Relaxed point defects in Hf9Ge4Ga (I4/mcm)

Each is one defect in a periodic cell, named by the atoms that it adds and removes. Nearby atoms may have rearranged, and its site needn't be the most stable one. Unless it was free, the lattice is the bulk crystal's, which may come from another functional.

One interstitial O atom (Ga2Ge8Hf18O), relaxed in r2SCAN with the lattice free:
29
Lattice="-6.8906 -0.006 0 -3.4423 3.4423 -11.4665 13.7693 -13.7692 22.9329" pbc="T T T"
Hf -5.844 2.442 -9.626
Hf -4.562 1.159 -6.996
Ga -6.909 0.059 -5.782
Hf -2.411 1.115 -4.562
Ge -6.909 0.059 -3.06
Hf -2.347 -1.056 -2.024
Hf -3.467 -3.384 -0.057
Ge -0.967 -2.435 -0.075
Ge -4.395 -0.869 -0.133
Hf 1.15 -2.209 1.805
Ge -3.467 -3.384 2.941
O -0.022 -3.381 3.051
Hf 4.443 -5.801 4.443
Hf 1.076 -4.478 4.471
Ga -0.025 -6.826 5.684
Hf 2.376 -5.778 6.946
Hf -1.075 -4.434 6.904
Ge -0.025 -6.826 8.407
Hf 2.319 -7.925 9.45
Hf 4.522 -5.721 9.45
Ge 7.794 -9.334 11.334
Hf 3.418 -10.268 11.41
Ge 4.366 -7.769 11.392
Hf 5.801 -9.203 13.307
Hf 2.249 -7.995 13.272
Ge 3.418 -10.268 14.407
Hf 5.84 -11.288 15.91
Hf 7.908 -11.31 18.413
Hf 9.188 -12.59 20.909
